Relaxed surfaces of Na3BiO4 (P2/c)

Miller indices refer to the conventional cell with roughly a = 5.8 Å, b = 6.7 Å, c = 5.6 Å, beta = 109.6°. A slab's termination, or an adsorbate's site, needn't be the most stable one. Unless it was free, the lattice is the bulk crystal's, which may come from another functional.

A (10-1) slab (6 Bi, 18 Na and 24 O atoms), relaxed in r2SCAN:
48
Lattice="6.6079 0 0 0 6.6754 0 0 0 26.9443" pbc="T T F"
O 2.655 2.759 7.381
O 5.478 5.594 7.416
Na 0.786 0.725 7.534
Na 4.023 0.842 7.545
Na 0.756 4.184 7.524
Bi 3.98 4.256 7.713
O 2.516 5.717 7.698
O 5.6 2.655 7.821
O 0.564 1.013 9.835
O 4.151 4.05 9.81
Bi 5.673 2.416 9.941
Na 2.357 2.481 9.946
Na 5.66 5.889 9.948
O 4.161 1.031 10.027
Na 2.319 6.037 9.965
O 0.555 4.014 10.137
O 5.731 2.655 12.102
O 2.121 5.652 12.226
Na 3.932 0.685 12.298
Na 0.622 0.791 12.303
Na 3.926 4.203 12.283
Bi 0.622 4.252 12.298
O 5.729 5.649 12.378
O 2.128 2.664 12.485
O 0.688 4.012 14.46
O 3.695 1.026 14.567
Bi 2.194 2.424 14.647
Na 2.194 5.885 14.641
Na 5.493 5.99 14.647
O 0.696 1.023 14.719
Na 5.498 2.473 14.661
O 3.694 4.021 14.842
O 2.262 2.661 16.807
O 5.264 5.644 16.918
Na 0.498 0.639 16.979
Na 3.765 0.787 16.996
Na 0.46 4.194 16.998
Bi 3.752 4.26 17.003
O 5.274 2.625 17.135
O 2.252 5.663 17.109
O 3.825 4.021 19.124
O 0.301 0.959 19.247
Bi 5.444 2.42 19.231
Na 2.061 2.491 19.421
Na 5.401 5.833 19.4
Na 2.03 5.951 19.41
O 3.946 1.081 19.529
O 0.161 3.916 19.563

A (010) slab (4 Bi, 12 Na and 16 O atoms), relaxed in r2SCAN:
32
Lattice="5.6524 0 0 -1.9798 5.4934 0 0 0 26.8054" pbc="T T F"
Na 3.249 2.747 7.561
Na 1.413 0 7.745
O -0.365 1.453 7.782
O 1.212 4.04 7.782
Bi 0.423 2.747 9.127
Na 4.239 0 9.186
O 2.269 1.58 9.37
O 4.23 3.913 9.37
O -0.575 1.616 10.747
O 1.421 3.877 10.747
Na 1.413 0 10.953
Bi 3.249 2.747 10.978
O 2.48 1.453 12.374
O 4.018 4.04 12.374
Na 0.423 2.747 12.613
Na 4.239 0 12.709
Na 1.413 0 14.097
Na 3.249 2.747 14.193
O -0.346 1.453 14.432
O 1.192 4.04 14.432
Bi 0.423 2.747 15.828
Na 4.239 0 15.853
O 2.251 1.616 16.058
O 4.247 3.877 16.058
O -0.558 1.58 17.435
O 1.404 3.913 17.435
Na 1.413 0 17.62
Bi 3.249 2.747 17.678
O 2.461 1.453 19.024
O 4.038 4.04 19.024
Na 4.239 0 19.061
Na 0.423 2.747 19.245

A (011) slab (6 Bi, 18 Na and 24 O atoms), relaxed in r2SCAN:
48
Lattice="5.8393 0 0 1.9165 8.5345 0 0 0 26.4667" pbc="T T F"
O 3.004 1.393 7.497
Na 2.255 3.682 7.477
Na 6.075 7.902 7.497
O 1.387 5.891 7.763
O 6.335 2.642 8.594
Na 5.425 4.863 8.639
O 4.12 7.314 8.67
Bi 1.522 0.877 8.755
O 7.514 8.376 9.397
Na 4.336 2.128 9.53
O 3.369 4.424 9.482
Bi 2.432 6.261 9.458
O 2.416 1.206 10.539
Na 1.473 3.355 10.657
O 6.567 5.623 10.715
Na 5.32 7.641 10.69
O 3.162 6.681 11.489
Na 4.363 4.628 11.639
Na 0.489 0.457 11.734
O 5.402 2.602 11.967
Na 3.428 1.614 12.613
Bi 1.482 6.052 12.73
O 6.375 7.872 12.696
O 2.23 3.993 12.817
O 5.616 5.044 13.65
Bi 6.363 2.985 13.737
O 1.471 1.165 13.771
Na 4.417 7.424 13.854
O 2.444 6.435 14.5
Na 5.44 0.046 14.733
Na 3.482 4.409 14.828
O 4.684 2.356 14.977
Na 2.526 1.396 15.777
O 1.278 3.414 15.751
Na 6.372 5.683 15.81
O 5.429 7.832 15.927
Na 3.51 6.91 16.937
Bi 5.414 2.776 17.009
O 4.477 4.614 16.985
O 0.332 0.662 17.069
Bi 6.323 8.161 17.712
O 3.726 1.724 17.797
Na 2.421 4.175 17.828
O 1.51 6.396 17.873
O 6.459 3.147 18.703
Na 1.77 1.136 18.969
Na 5.59 5.355 18.99
O 4.842 7.644 18.97

A (021) slab (8 Bi, 24 Na and 32 O atoms), relaxed in r2SCAN:
64
Lattice="5.8393 0 0 -2.0063 12.5565 0 0 0 27.0379" pbc="T T F"
O 1.143 0.547 7.48
Na 3.034 12.095 7.729
Na 0.182 2.535 7.841
O 4.859 4.334 8.53
O 1.225 11.06 8.58
O 4.006 1.482 8.701
Bi 2.281 0.226 9.092
Na -0.543 9.717 9.246
Na 4.189 6.384 9.295
Bi 3.384 3.4 9.538
O 1.608 2.256 9.834
O 2.386 5.133 9.998
O -1.376 11.707 10.111
O 3.511 8.41 10.175
Na 2.36 10.459 10.519
Na 5.23 1.055 10.743
Na 0.397 4.304 10.698
Na 1.583 7.208 10.777
O 1.084 12.487 11.159
O 4.309 3.105 11.314
O -0.5 6.469 11.441
O 0.248 9.453 11.471
Bi 4.405 8.208 12.017
Bi -0.543 11.462 12.106
Na 2.382 1.998 12.187
Na 3.384 5.078 12.169
O 3.621 10.148 12.618
O 0.502 0.615 12.713
O 2.665 7.225 12.943
O 1.49 3.948 13.146
Na 5.367 2.762 13.385
Na 0.427 5.931 13.532
Na 1.489 9.219 13.506
Na 2.388 12.388 13.653
O 0.427 11.203 13.892
O -0.749 7.925 14.095
O 3.42 1.979 14.325
O 4.135 5.002 14.42
Na 1.541 0.596 14.851
Bi 2.46 3.688 14.932
Na -1.467 10.072 14.869
Bi 3.35 6.943 15.021
O 1.669 5.697 15.567
O 2.416 8.681 15.597
O 3.447 12.046 15.724
O 0.833 2.663 15.879
Na 4.532 1.539 16.295
Na 0.334 7.942 16.261
Na 1.519 10.847 16.34
Na -0.444 4.691 16.519
O 3.293 3.444 16.927
O 4.244 6.74 16.863
O -0.47 10.018 17.04
O 2.315 0.338 17.204
Bi -1.468 11.75 17.5
Na 3.567 8.766 17.743
Na 2.459 5.433 17.792
Bi 1.642 2.368 17.946
O -0.083 1.112 18.337
O 0.692 4.091 18.457
O 2.897 10.817 18.508
Na 3.741 0.059 19.197
Na 4.721 3.055 19.309
O 2.78 2.046 19.558
